Relaxed structures: Si0.46875Ge0.53125/Si0.78125Ge0.21875 on Ge(001)

Each layer is strained to the substrate's lattice, and an alloy is one quasirandom cell.

A superlattice of the two layers (Ge37Si59), relaxed in r2SCAN:
96
Lattice="7.9903 0 0 0 7.9903 0 0 0 32.3998" pbc="T T T"
Ge 4.031 0.007 0.659
Ge 7.954 0.009 0.692
Ge 0.013 3.987 0.683
Ge 3.979 3.99 0.662
Si 2.005 3.997 2.041
Si 5.981 0.03 2.077
Ge 5.982 3.965 2.086
Ge 2.008 7.988 2.052
Ge 2.025 2.03 3.424
Si 5.965 1.966 3.439
Ge 2.025 5.958 3.437
Ge 5.965 6.026 3.441
Si 4.018 1.997 4.79
Ge 7.966 1.996 4.801
Ge 0 5.992 4.839
Si 3.995 5.992 4.826
Si 3.968 0.011 6.116
Si 4.028 3.983 6.116
Si 0.026 0.012 6.175
Si 7.959 3.982 6.175
Si 2.013 0.031 7.477
Ge 5.976 0.027 7.482
Ge 2.015 3.964 7.476
Si 5.977 3.967 7.481
Si 2.029 1.969 8.842
Si 5.961 2.028 8.843
Ge 2.029 6.024 8.846
Ge 5.96 5.96 8.846
Ge 0.001 2 10.175
Si 3.995 1.998 10.175
Si 3.998 5.993 10.227
Ge 7.987 5.991 10.231
Ge 4.031 0.014 11.561
Ge 7.954 0.016 11.615
Ge 0.03 3.981 11.626
Ge 3.963 3.983 11.561
Ge 2.01 0.008 12.962
Si 5.979 0.031 12.987
Si 2.017 3.987 12.979
Ge 5.972 3.964 12.985
Si 5.963 1.971 14.346
Ge 2.028 5.97 14.348
Ge 5.963 6.021 14.345
Ge 2.029 2.019 14.361
Si 4.03 1.972 15.711
Ge 7.955 1.999 15.721
Si 3.998 6.017 15.731
Ge 7.989 5.989 15.744
Si 4.003 0.006 17.054
Si 7.985 0.006 17.083
Ge 4.013 3.989 17.06
Si 7.976 3.988 17.101
Si 2 0.029 18.36
Si 1.982 3.966 18.392
Si 6.011 3.997 18.437
Si 5.993 7.988 18.397
Si 1.996 1.985 19.711
Si 5.997 1.988 19.726
Ge 1.997 6.005 19.712
Si 5.995 6.002 19.738
Si 0.006 1.989 21.04
Si 3.992 1.967 21.023
Si 4.013 6.022 21.059
Si 7.973 6.001 21.067
Si 0 0.006 22.374
Si 3.997 0.012 22.387
Si 0.024 3.99 22.354
Ge 3.971 3.983 22.366
Si 1.988 0.023 23.691
Si 6.003 0.026 23.696
Si 1.966 3.974 23.718
Ge 6.025 3.969 23.724
Si 1.962 1.989 25.032
Si 6.027 1.963 25.056
Ge 1.988 6.003 25.058
Ge 6.002 6.029 25.083
Si 0.001 1.985 26.395
Ge 3.993 1.966 26.366
Si 0.006 6.003 26.445
Si 3.989 6.023 26.418
Si 0.002 0.01 27.743
Si 0 3.984 27.725
Ge 3.995 4.01 27.749
Si 3.993 7.976 27.757
Si 1.992 0.024 29.054
Si 5.998 0.002 29.068
Si 1.965 3.971 29.07
Si 6.025 3.993 29.076
Si 1.991 1.991 30.392
Si 5.999 2 30.387
Ge 1.984 6 30.404
Si 6.004 5.99 30.388
Si 3.997 2 31.688
Si 7.987 1.993 31.71
Si 4.028 5.991 31.712
Si 7.955 5.998 31.744
